Relaxed structures from a DFT study of interstitial H at the coherent twin boundary on (10-11) in Ru (P63/mmc)

They can include metastable forms and reference structures, such as a clean host or a free molecule. Learned potentials proposed many of the starting structures, and made any amorphous part.

A guest at one site (HRu252), relaxed in r2SCAN:
253
Lattice="0 -9.7272 0 9.465 4.8636 0 0 0 37.0777" pbc="T T T"
Ru 0 -4.648 0.801
Ru 2.705 -4.648 0.801
Ru 5.409 -4.648 0.801
Ru 8.113 -4.648 0.801
Ru 1.353 0.215 0.801
Ru 4.057 0.215 0.801
Ru 6.761 0.215 0.801
Ru 0 -7.268 1.142
Ru 2.705 -7.268 1.142
Ru 1.353 -2.404 1.142
Ru 4.057 -2.404 1.142
Ru 6.761 -2.404 1.142
Ru 5.409 2.46 1.142
Ru 8.113 2.46 1.142
Ru 1.353 -5.773 2.849
Ru 4.056 -5.773 2.849
Ru 6.761 -5.773 2.849
Ru 0 -0.909 2.848
Ru 2.705 -0.91 2.849
Ru 5.409 -0.909 2.848
Ru 8.113 -0.909 2.849
Ru 1.352 -8.393 3.196
Ru 0.001 -3.531 3.195
Ru 2.705 -3.531 3.195
Ru 5.409 -3.531 3.195
Ru 8.113 -3.53 3.195
Ru 4.057 1.334 3.196
Ru 6.761 1.333 3.195
Ru 2.705 -6.908 4.916
Ru 5.411 -6.907 4.914
Ru 1.352 -2.046 4.916
Ru 4.057 -2.046 4.916
Ru 6.76 -2.045 4.915
Ru 9.464 -2.043 4.914
Ru 8.114 2.819 4.915
Ru 0.001 -9.525 5.236
Ru 1.352 -4.662 5.235
Ru 4.058 -4.662 5.235
Ru 6.763 -4.662 5.236
Ru 2.705 0.201 5.236
Ru 5.408 0.202 5.236
Ru 8.111 0.202 5.236
Ru 1.352 -8.036 6.939
Ru 0 -3.175 6.934
Ru 2.705 -3.176 6.933
Ru 5.41 -3.175 6.934
Ru 8.113 -3.172 6.936
Ru 4.057 1.691 6.939
Ru 6.762 1.692 6.936
Ru 0.001 -5.751 7.327
Ru 2.705 -5.751 7.327
Ru 5.408 -5.751 7.327
Ru 1.35 -0.887 7.323
Ru 4.06 -0.887 7.323
Ru 6.763 -0.888 7.324
Ru 8.112 3.976 7.324
Ru 2.705 0.547 9.145
Ru 1.349 -6.937 9.211
Ru 4.06 -6.937 9.211
Ru 1.352 -4.319 9.216
Ru 4.058 -4.319 9.216
Ru 6.761 -4.318 9.216
Ru 9.456 -4.319 9.2
Ru 2.705 -2.083 9.209
Ru 5.412 -2.079 9.212
Ru 8.112 -2.078 9.214
Ru 5.418 0.545 9.2
Ru 8.113 0.545 9.216
Ru 6.762 2.785 9.214
Ru 9.462 2.784 9.212
Ru -0.001 -5.743 11.101
Ru 2.705 -5.742 11.103
Ru 5.41 -5.743 11.101
Ru 1.326 -0.918 11.109
Ru 4.083 -0.918 11.109
Ru 6.761 -0.885 11.102
H 2.705 0.451 11.074
Ru 8.114 3.979 11.102
Ru 1.327 -8.007 11.508
Ru 2.705 -3.172 11.491
Ru 5.412 -3.174 11.494
Ru 8.112 -3.168 11.496
Ru 4.082 1.72 11.508
Ru 6.762 1.695 11.496
Ru 9.463 1.69 11.494
Ru 1.352 -4.659 13.196
Ru 4.058 -4.659 13.196
Ru 6.761 -4.66 13.196
Ru 9.458 -4.661 13.201
Ru 2.705 0.201 13.219
Ru 5.416 0.202 13.201
Ru 8.113 0.203 13.196
Ru 2.705 -6.9 13.522
Ru 5.411 -6.907 13.517
Ru 1.349 -2.044 13.522
Ru 4.061 -2.044 13.522
Ru 6.762 -2.043 13.517
Ru 9.463 -2.043 13.517
Ru 8.112 2.82 13.517
Ru 1.353 -8.393 15.238
Ru 0 -3.529 15.238
Ru 2.705 -3.529 15.239
Ru 5.41 -3.529 15.238
Ru 8.113 -3.528 15.24
Ru 4.057 1.334 15.238
Ru 6.761 1.335 15.24
Ru 1.351 -5.772 15.586
Ru 4.058 -5.772 15.586
Ru 6.762 -5.771 15.586
Ru -0.001 -0.908 15.586
Ru 2.705 -0.907 15.585
Ru 5.41 -0.908 15.586
Ru 8.112 -0.907 15.586
Ru -0.001 -7.265 17.293
Ru 2.705 -7.265 17.292
Ru 1.353 -2.403 17.292
Ru 4.056 -2.403 17.292
Ru 6.761 -2.402 17.293
Ru 5.41 2.462 17.293
Ru 8.113 2.461 17.293
Ru 0 -4.647 17.633
Ru 2.705 -4.648 17.633
Ru 5.409 -4.647 17.633
Ru 8.113 -4.646 17.634
Ru 1.352 0.218 17.633
Ru 4.057 0.218 17.633
Ru 6.761 0.217 17.634
Ru 1.352 -6.137 19.346
Ru 4.057 -6.137 19.346
Ru 6.761 -6.137 19.347
Ru 0.001 -1.273 19.346
Ru 2.705 -1.273 19.346
Ru 5.409 -1.273 19.346
Ru 8.113 -1.273 19.347
Ru 0 -8.382 19.687
Ru 1.353 -3.518 19.687
Ru 4.057 -3.518 19.687
Ru 6.761 -3.518 19.687
Ru 2.705 1.346 19.687
Ru 5.409 1.346 19.687
Ru 8.113 1.345 19.687
Ru 0 -5.013 21.394
Ru 2.705 -5.013 21.394
Ru 5.409 -5.013 21.394
Ru 8.113 -5.013 21.394
Ru 1.353 -0.149 21.393
Ru 4.057 -0.149 21.393
Ru 6.761 -0.15 21.394
Ru 1.353 -7.255 21.74
Ru 4.057 -7.255 21.74
Ru 0 -2.392 21.74
Ru 2.705 -2.392 21.74
Ru 5.409 -2.392 21.74
Ru 8.113 -2.392 21.74
Ru 6.761 2.472 21.74
Ru 0.001 -8.741 23.461
Ru 1.353 -3.878 23.46
Ru 4.057 -3.878 23.46
Ru 6.761 -3.878 23.461
Ru 2.705 0.986 23.461
Ru 5.409 0.986 23.461
Ru 8.113 0.986 23.461
Ru 0 -6.124 23.781
Ru 2.705 -6.124 23.781
Ru 5.409 -6.124 23.781
Ru 1.353 -1.26 23.781
Ru 4.057 -1.26 23.781
Ru 6.761 -1.26 23.781
Ru 8.113 3.603 23.781
Ru 1.352 -7.614 25.48
Ru 4.057 -7.614 25.48
Ru 0 -2.751 25.48
Ru 2.705 -2.751 25.48
Ru 5.409 -2.751 25.48
Ru 8.113 -2.751 25.48
Ru 6.761 2.113 25.48
Ru 1.353 -5.036 25.87
Ru 4.057 -5.036 25.87
Ru 6.761 -5.036 25.87
Ru 0 -0.173 25.87
Ru 2.705 -0.173 25.87
Ru 5.409 -0.173 25.87
Ru 8.113 -0.173 25.87
Ru 1.353 -8.706 27.756
Ru 0 -6.466 27.756
Ru 2.705 -6.466 27.756
Ru 5.409 -6.466 27.756
Ru 0 -3.843 27.756
Ru 2.705 -3.843 27.756
Ru 5.409 -3.843 27.756
Ru 8.113 -3.843 27.756
Ru 1.353 -1.603 27.756
Ru 4.057 -1.603 27.756
Ru 6.761 -1.603 27.756
Ru 4.057 1.021 27.756
Ru 6.761 1.021 27.756
Ru 8.113 3.261 27.756
Ru 1.353 -5.037 29.642
Ru 4.057 -5.037 29.642
Ru 6.761 -5.037 29.642
Ru 0 -0.173 29.642
Ru 2.705 -0.173 29.642
Ru 5.409 -0.173 29.642
Ru 8.113 -0.173 29.642
Ru 1.353 -7.615 30.032
Ru 4.057 -7.615 30.032
Ru 0 -2.751 30.032
Ru 2.705 -2.751 30.032
Ru 5.409 -2.751 30.032
Ru 8.113 -2.751 30.032
Ru 6.761 2.112 30.032
Ru 0 -6.125 31.731
Ru 2.705 -6.125 31.731
Ru 5.409 -6.125 31.731
Ru 1.353 -1.261 31.731
Ru 4.057 -1.261 31.731
Ru 6.761 -1.261 31.731
Ru 8.113 3.602 31.731
Ru 0 -8.742 32.052
Ru 1.353 -3.878 32.051
Ru 4.057 -3.878 32.051
Ru 6.761 -3.878 32.052
Ru 2.705 0.985 32.052
Ru 5.409 0.985 32.052
Ru 8.113 0.985 32.052
Ru 1.352 -7.256 33.772
Ru 4.057 -7.256 33.772
Ru 0 -2.393 33.772
Ru 2.705 -2.393 33.772
Ru 5.409 -2.393 33.772
Ru 8.113 -2.393 33.772
Ru 6.761 2.471 33.772
Ru 0 -5.014 34.118
Ru 2.705 -5.014 34.118
Ru 5.409 -5.014 34.118
Ru 8.113 -5.014 34.118
Ru 1.353 -0.151 34.118
Ru 4.057 -0.151 34.118
Ru 6.761 -0.151 34.118
Ru 0 -8.383 35.825
Ru 1.352 -3.52 35.825
Ru 4.057 -3.52 35.825
Ru 6.761 -3.52 35.825
Ru 2.705 1.344 35.825
Ru 5.409 1.344 35.825
Ru 8.113 1.344 35.825
Ru 1.353 -6.139 36.166
Ru 4.057 -6.139 36.166
Ru 6.761 -6.139 36.166
Ru 0 -1.275 36.166
Ru 2.705 -1.275 36.166
Ru 5.409 -1.275 36.166
Ru 8.113 -1.275 36.166

A guest at one site (HRu252), relaxed in r2SCAN:
253
Lattice="0 -9.7272 0 9.465 4.8636 0 0 0 37.0777" pbc="T T T"
Ru 0 -4.647 0.8
Ru 2.705 -4.646 0.801
Ru 5.409 -4.647 0.8
Ru 8.113 -4.647 0.8
Ru 1.353 0.216 0.8
Ru 4.057 0.216 0.8
Ru 6.761 0.217 0.8
Ru 0 -7.266 1.141
Ru 2.705 -7.266 1.141
Ru 1.352 -2.402 1.141
Ru 4.057 -2.402 1.141
Ru 6.761 -2.402 1.141
Ru 5.409 2.461 1.141
Ru 8.113 2.461 1.141
Ru 1.352 -5.77 2.848
Ru 4.057 -5.77 2.848
Ru 6.762 -5.771 2.848
Ru 0 -0.908 2.847
Ru 2.705 -0.908 2.849
Ru 5.409 -0.908 2.847
Ru 8.113 -0.907 2.848
Ru 1.352 -8.393 3.194
Ru -0.001 -3.527 3.193
Ru 2.705 -3.53 3.194
Ru 5.41 -3.527 3.193
Ru 8.114 -3.529 3.194
Ru 4.057 1.334 3.194
Ru 6.761 1.335 3.194
Ru 2.705 -6.906 4.913
Ru 5.411 -6.907 4.914
Ru 1.351 -2.043 4.916
Ru 4.058 -2.043 4.916
Ru 6.763 -2.042 4.914
Ru 9.464 -2.044 4.914
Ru 8.112 2.822 4.914
Ru 1.352 -4.66 5.234
Ru 4.058 -4.66 5.234
Ru 6.759 -4.659 5.236
Ru 9.464 -4.66 5.234
Ru 2.705 0.202 5.234
Ru 5.411 0.203 5.234
Ru 8.116 0.205 5.236
Ru 1.348 -8.039 6.93
Ru 0.002 -3.172 6.941
Ru 2.705 -3.162 6.929
Ru 5.408 -3.172 6.941
Ru 8.112 -3.17 6.936
Ru 4.062 1.688 6.93
Ru 6.762 1.693 6.936
Ru 2.705 -5.761 7.287
Ru 5.418 -5.75 7.322
Ru 1.352 -0.885 7.327
Ru 4.058 -0.885 7.327
Ru 6.76 -0.885 7.327
Ru 9.457 -0.886 7.322
Ru 8.114 3.978 7.327
Ru 0 -9.181 9.216
Ru 1.331 -6.963 9.216
Ru 4.078 -6.963 9.216
H 2.705 -5.573 9.216
Ru 1.31 -4.287 9.216
Ru 4.099 -4.287 9.216
Ru 6.761 -4.313 9.216
Ru 2.705 -2.075 9.216
Ru 5.416 -2.064 9.216
Ru 8.114 -2.076 9.216
Ru 2.705 0.538 9.216
Ru 5.409 0.546 9.216
Ru 8.114 0.55 9.216
Ru 6.76 2.787 9.216
Ru 9.459 2.8 9.216
Ru 2.705 -5.761 11.146
Ru 5.418 -5.75 11.111
Ru 1.352 -0.885 11.106
Ru 4.058 -0.885 11.106
Ru 6.76 -0.885 11.106
Ru 9.457 -0.886 11.111
Ru 8.114 3.978 11.106
Ru 1.348 -8.039 11.503
Ru 0.002 -3.172 11.491
Ru 2.705 -3.162 11.503
Ru 5.408 -3.172 11.491
Ru 8.112 -3.17 11.497
Ru 4.062 1.688 11.503
Ru 6.762 1.693 11.497
Ru 1.352 -4.66 13.198
Ru 4.058 -4.66 13.198
Ru 6.759 -4.659 13.197
Ru 9.464 -4.66 13.198
Ru 2.705 0.202 13.198
Ru 5.411 0.203 13.198
Ru 8.116 0.205 13.197
Ru 2.705 -6.906 13.52
Ru 5.411 -6.907 13.519
Ru 1.351 -2.043 13.517
Ru 4.058 -2.043 13.517
Ru 6.763 -2.042 13.518
Ru 9.464 -2.044 13.519
Ru 8.112 2.822 13.518
Ru 1.352 -8.393 15.239
Ru -0.001 -3.527 15.239
Ru 2.705 -3.53 15.238
Ru 5.41 -3.527 15.239
Ru 8.114 -3.529 15.238
Ru 4.057 1.334 15.239
Ru 6.761 1.335 15.238
Ru 1.352 -5.77 15.585
Ru 4.057 -5.77 15.585
Ru 6.762 -5.771 15.584
Ru 0 -0.908 15.585
Ru 2.705 -0.908 15.584
Ru 5.409 -0.908 15.585
Ru 8.113 -0.907 15.584
Ru 0 -7.266 17.291
Ru 2.705 -7.266 17.291
Ru 1.352 -2.402 17.291
Ru 4.057 -2.402 17.291
Ru 6.761 -2.402 17.291
Ru 5.409 2.461 17.291
Ru 8.113 2.461 17.291
Ru 0 -4.647 17.633
Ru 2.705 -4.646 17.632
Ru 5.409 -4.647 17.633
Ru 8.113 -4.647 17.632
Ru 1.353 0.216 17.632
Ru 4.057 0.216 17.632
Ru 6.761 0.217 17.632
Ru 1.353 -6.137 19.345
Ru 4.057 -6.137 19.345
Ru 6.761 -6.137 19.345
Ru 0 -1.274 19.345
Ru 2.705 -1.273 19.345
Ru 5.409 -1.274 19.345
Ru 8.113 -1.273 19.345
Ru 0 -8.382 19.686
Ru 1.353 -3.518 19.686
Ru 4.057 -3.518 19.686
Ru 6.761 -3.518 19.686
Ru 2.705 1.346 19.686
Ru 5.409 1.345 19.686
Ru 8.113 1.345 19.686
Ru 0 -5.013 21.393
Ru 2.705 -5.013 21.393
Ru 5.409 -5.013 21.393
Ru 8.113 -5.013 21.393
Ru 1.353 -0.15 21.393
Ru 4.057 -0.15 21.393
Ru 6.761 -0.15 21.393
Ru 1.353 -7.255 21.739
Ru 4.057 -7.255 21.739
Ru 0 -2.392 21.739
Ru 2.705 -2.392 21.739
Ru 5.409 -2.392 21.739
Ru 8.113 -2.392 21.739
Ru 6.761 2.472 21.739
Ru 0 -8.741 23.459
Ru 1.353 -3.878 23.459
Ru 4.057 -3.878 23.459
Ru 6.761 -3.878 23.459
Ru 2.705 0.986 23.459
Ru 5.409 0.986 23.459
Ru 8.113 0.986 23.459
Ru 0 -6.124 23.78
Ru 2.705 -6.124 23.78
Ru 5.409 -6.124 23.78
Ru 1.353 -1.26 23.78
Ru 4.057 -1.26 23.78
Ru 6.761 -1.26 23.78
Ru 8.113 3.603 23.78
Ru 1.353 -7.614 25.478
Ru 4.057 -7.614 25.478
Ru 0 -2.751 25.479
Ru 2.705 -2.751 25.479
Ru 5.409 -2.751 25.479
Ru 8.113 -2.751 25.479
Ru 6.761 2.113 25.479
Ru 1.353 -5.036 25.869
Ru 4.057 -5.036 25.869
Ru 6.761 -5.036 25.869
Ru 0 -0.173 25.869
Ru 2.705 -0.173 25.869
Ru 5.409 -0.173 25.869
Ru 8.113 -0.173 25.869
Ru 1.353 -8.706 27.755
Ru 0 -6.466 27.755
Ru 2.705 -6.466 27.755
Ru 5.409 -6.466 27.755
Ru 0 -3.842 27.755
Ru 2.705 -3.842 27.755
Ru 5.409 -3.842 27.755
Ru 8.113 -3.842 27.755
Ru 1.353 -1.602 27.755
Ru 4.057 -1.602 27.755
Ru 6.761 -1.602 27.755
Ru 4.057 1.021 27.755
Ru 6.761 1.021 27.755
Ru 8.113 3.261 27.755
Ru 1.353 -5.036 29.641
Ru 4.057 -5.036 29.641
Ru 6.761 -5.036 29.641
Ru 0 -0.173 29.641
Ru 2.705 -0.173 29.641
Ru 5.409 -0.173 29.641
Ru 8.113 -0.173 29.641
Ru 1.353 -7.614 30.032
Ru 4.057 -7.614 30.032
Ru 0 -2.751 30.031
Ru 2.705 -2.751 30.031
Ru 5.409 -2.751 30.031
Ru 8.113 -2.751 30.031
Ru 6.761 2.113 30.031
Ru 0 -6.124 31.73
Ru 2.705 -6.124 31.73
Ru 5.409 -6.124 31.73
Ru 1.353 -1.26 31.73
Ru 4.057 -1.26 31.73
Ru 6.761 -1.26 31.73
Ru 8.113 3.603 31.73
Ru 0 -8.741 32.051
Ru 1.353 -3.878 32.051
Ru 4.057 -3.878 32.051
Ru 6.761 -3.878 32.051
Ru 2.705 0.986 32.051
Ru 5.409 0.986 32.051
Ru 8.113 0.986 32.051
Ru 1.353 -7.255 33.771
Ru 4.057 -7.255 33.771
Ru 0 -2.392 33.771
Ru 2.705 -2.392 33.771
Ru 5.409 -2.392 33.771
Ru 8.113 -2.392 33.771
Ru 6.761 2.472 33.771
Ru 0 -5.013 34.117
Ru 2.705 -5.013 34.117
Ru 5.409 -5.013 34.117
Ru 8.113 -5.013 34.117
Ru 1.353 -0.15 34.118
Ru 4.057 -0.15 34.118
Ru 6.761 -0.15 34.117
Ru 0 -8.382 35.824
Ru 1.353 -3.518 35.824
Ru 4.057 -3.518 35.824
Ru 6.761 -3.518 35.824
Ru 2.705 1.346 35.824
Ru 5.409 1.345 35.824
Ru 8.113 1.345 35.824
Ru 1.353 -6.137 36.165
Ru 4.057 -6.137 36.165
Ru 6.761 -6.137 36.165
Ru 0 -1.274 36.165
Ru 2.705 -1.273 36.165
Ru 5.409 -1.274 36.165
Ru 8.113 -1.273 36.165

A guest at one site (HRu252), relaxed in r2SCAN:
253
Lattice="0 -9.7272 0 9.465 4.8636 0 0 0 37.0777" pbc="T T T"
Ru 0 -4.646 0.8
Ru 2.705 -4.647 0.8
Ru 5.409 -4.646 0.8
Ru 8.113 -4.647 0.8
Ru 1.352 0.217 0.8
Ru 4.057 0.217 0.8
Ru 6.761 0.217 0.8
Ru 0 -7.266 1.141
Ru 2.705 -7.266 1.141
Ru 1.353 -2.402 1.141
Ru 4.057 -2.402 1.141
Ru 6.761 -2.402 1.141
Ru 5.409 2.461 1.141
Ru 8.113 2.462 1.141
Ru 1.352 -5.77 2.848
Ru 4.057 -5.77 2.848
Ru 6.761 -5.771 2.847
Ru 0 -0.908 2.847
Ru 2.705 -0.909 2.847
Ru 5.409 -0.908 2.847
Ru 8.113 -0.907 2.847
Ru 1.353 -8.392 3.194
Ru 0 -3.529 3.194
Ru 2.705 -3.53 3.193
Ru 5.409 -3.529 3.194
Ru 8.113 -3.528 3.193
Ru 4.057 1.335 3.194
Ru 6.761 1.335 3.193
Ru 2.705 -6.907 4.914
Ru 5.411 -6.905 4.913
Ru 1.352 -2.045 4.915
Ru 4.057 -2.045 4.915
Ru 6.761 -2.043 4.915
Ru 9.464 -2.041 4.913
Ru 8.113 2.82 4.915
Ru 0 -9.524 5.234
Ru 1.351 -4.66 5.235
Ru 4.058 -4.66 5.235
Ru 6.763 -4.659 5.233
Ru 2.705 0.203 5.234
Ru 5.409 0.203 5.234
Ru 8.111 0.204 5.233
Ru 1.35 -8.035 6.929
Ru -0.001 -3.171 6.934
Ru 2.705 -3.175 6.933
Ru 5.41 -3.171 6.934
Ru 8.113 -3.172 6.936
Ru 4.06 1.692 6.929
Ru 6.761 1.692 6.936
Ru 2.705 -5.751 7.326
Ru 0.001 -5.748 7.323
Ru 5.409 -5.748 7.323
Ru 1.348 -0.885 7.321
Ru 4.061 -0.885 7.321
Ru 6.762 -0.886 7.326
Ru 8.112 3.977 7.326
Ru 1.326 -6.93 9.2
Ru 4.083 -6.93 9.2
Ru 1.35 -4.317 9.22
Ru 4.06 -4.317 9.22
Ru 6.762 -4.318 9.216
Ru 9.454 -4.325 9.204
Ru 0.001 -2.079 9.215
Ru 2.705 -2.081 9.215
Ru 5.408 -2.079 9.215
Ru 8.112 -2.078 9.215
Ru 2.705 0.507 9.155
Ru 5.42 0.539 9.204
Ru 8.112 0.546 9.216
Ru 6.762 2.785 9.215
H 2.705 -7.726 10.298
Ru 2.705 -5.726 11.105
Ru 5.417 -5.741 11.107
Ru 1.351 -0.895 11.106
Ru 4.058 -0.895 11.106
Ru 6.761 -0.886 11.103
Ru 9.457 -0.877 11.107
Ru 8.113 3.977 11.103
Ru 1.321 -8.038 11.532
Ru 0.002 -3.167 11.495
Ru 2.705 -3.17 11.494
Ru 5.408 -3.167 11.495
Ru 8.111 -3.171 11.497
Ru 4.088 1.689 11.532
Ru 6.764 1.693 11.497
Ru 1.354 -4.66 13.197
Ru 4.056 -4.66 13.197
Ru 6.76 -4.661 13.197
Ru 9.458 -4.666 13.204
Ru 2.705 0.201 13.204
Ru 5.417 0.197 13.204
Ru 8.114 0.203 13.197
Ru 2.705 -6.905 13.525
Ru 5.411 -6.907 13.517
Ru 1.352 -2.043 13.517
Ru 4.058 -2.043 13.517
Ru 6.762 -2.044 13.517
Ru 9.463 -2.043 13.517
Ru 8.112 2.819 13.517
Ru 1.352 -8.394 15.241
Ru 0 -3.529 15.239
Ru 2.705 -3.529 15.237
Ru 5.409 -3.529 15.239
Ru 8.113 -3.528 15.24
Ru 4.057 1.333 15.241
Ru 6.761 1.335 15.24
Ru 1.351 -5.771 15.586
Ru 4.058 -5.771 15.586
Ru 6.762 -5.77 15.587
Ru 0 -0.908 15.587
Ru 2.705 -0.907 15.586
Ru 5.409 -0.908 15.587
Ru 8.112 -0.907 15.587
Ru 0 -7.265 17.292
Ru 2.705 -7.265 17.292
Ru 1.352 -2.403 17.293
Ru 4.057 -2.403 17.293
Ru 6.761 -2.402 17.293
Ru 5.409 2.462 17.292
Ru 8.114 2.461 17.293
Ru 0 -4.647 17.633
Ru 2.705 -4.647 17.632
Ru 5.409 -4.647 17.633
Ru 8.113 -4.647 17.634
Ru 1.353 0.217 17.634
Ru 4.057 0.217 17.634
Ru 6.761 0.217 17.634
Ru 1.352 -6.137 19.346
Ru 4.057 -6.137 19.346
Ru 6.761 -6.137 19.347
Ru 0.001 -1.274 19.347
Ru 2.705 -1.274 19.347
Ru 5.408 -1.274 19.347
Ru 8.113 -1.273 19.347
Ru 0 -8.381 19.687
Ru 1.353 -3.518 19.687
Ru 4.057 -3.518 19.687
Ru 6.761 -3.518 19.688
Ru 2.705 1.346 19.687
Ru 5.409 1.346 19.687
Ru 8.113 1.346 19.688
Ru 0 -5.013 21.394
Ru 2.705 -5.012 21.394
Ru 5.409 -5.013 21.394
Ru 8.113 -5.013 21.394
Ru 1.352 -0.149 21.394
Ru 4.057 -0.149 21.394
Ru 6.761 -0.149 21.394
Ru 1.353 -7.255 21.74
Ru 4.057 -7.255 21.74
Ru 0 -2.391 21.74
Ru 2.705 -2.391 21.74
Ru 5.409 -2.391 21.74
Ru 8.113 -2.391 21.74
Ru 6.761 2.472 21.74
Ru 0.001 -8.74 23.46
Ru 1.352 -3.877 23.46
Ru 4.057 -3.877 23.46
Ru 6.761 -3.877 23.46
Ru 2.705 0.987 23.461
Ru 5.409 0.987 23.46
Ru 8.113 0.987 23.46
Ru 0 -6.123 23.781
Ru 2.705 -6.123 23.781
Ru 5.409 -6.123 23.781
Ru 1.353 -1.26 23.781
Ru 4.057 -1.26 23.781
Ru 6.761 -1.26 23.781
Ru 8.113 3.604 23.781
Ru 1.353 -7.613 25.48
Ru 4.057 -7.613 25.48
Ru 0 -2.75 25.48
Ru 2.705 -2.75 25.48
Ru 5.409 -2.75 25.48
Ru 8.113 -2.75 25.48
Ru 6.761 2.114 25.48
Ru 1.353 -5.035 25.87
Ru 4.057 -5.035 25.87
Ru 6.761 -5.035 25.87
Ru 0 -0.172 25.87
Ru 2.705 -0.172 25.87
Ru 5.409 -0.172 25.87
Ru 8.113 -0.171 25.87
Ru 1.353 -8.705 27.756
Ru 0 -6.465 27.756
Ru 2.705 -6.465 27.756
Ru 5.409 -6.465 27.756
Ru 0 -3.841 27.756
Ru 2.705 -3.841 27.756
Ru 5.409 -3.841 27.756
Ru 8.113 -3.841 27.756
Ru 1.352 -1.601 27.756
Ru 4.057 -1.601 27.756
Ru 6.761 -1.601 27.756
Ru 4.057 1.022 27.756
Ru 6.761 1.023 27.756
Ru 8.113 3.262 27.756
Ru 1.353 -5.035 29.642
Ru 4.057 -5.035 29.642
Ru 6.761 -5.035 29.641
Ru 0 -0.171 29.641
Ru 2.705 -0.172 29.641
Ru 5.409 -0.171 29.641
Ru 8.113 -0.172 29.641
Ru 1.352 -7.613 30.032
Ru 4.057 -7.613 30.032
Ru 0 -2.749 30.032
Ru 2.705 -2.75 30.032
Ru 5.409 -2.749 30.032
Ru 8.113 -2.75 30.032
Ru 6.761 2.114 30.032
Ru 0 -6.123 31.73
Ru 2.705 -6.123 31.73
Ru 5.409 -6.123 31.73
Ru 1.353 -1.26 31.73
Ru 4.057 -1.26 31.73
Ru 6.761 -1.26 31.73
Ru 8.113 3.604 31.73
Ru 0 -8.74 32.051
Ru 1.353 -3.877 32.051
Ru 4.057 -3.877 32.051
Ru 6.761 -3.877 32.051
Ru 2.705 0.987 32.051
Ru 5.409 0.987 32.051
Ru 8.113 0.987 32.051
Ru 1.352 -7.255 33.771
Ru 4.057 -7.255 33.771
Ru 0 -2.391 33.771
Ru 2.705 -2.391 33.771
Ru 5.409 -2.391 33.771
Ru 8.113 -2.391 33.771
Ru 6.761 2.473 33.771
Ru 0 -5.013 34.117
Ru 2.705 -5.013 34.117
Ru 5.409 -5.013 34.117
Ru 8.113 -5.012 34.117
Ru 1.353 -0.149 34.117
Ru 4.057 -0.149 34.117
Ru 6.761 -0.149 34.117
Ru 0.001 -8.381 35.824
Ru 1.352 -3.518 35.824
Ru 4.057 -3.518 35.824
Ru 6.761 -3.518 35.824
Ru 2.705 1.346 35.824
Ru 5.409 1.346 35.824
Ru 8.113 1.346 35.824
Ru 1.353 -6.137 36.165
Ru 4.057 -6.137 36.165
Ru 6.761 -6.137 36.165
Ru 0 -1.273 36.165
Ru 2.705 -1.273 36.165
Ru 5.409 -1.273 36.165
Ru 8.113 -1.273 36.165
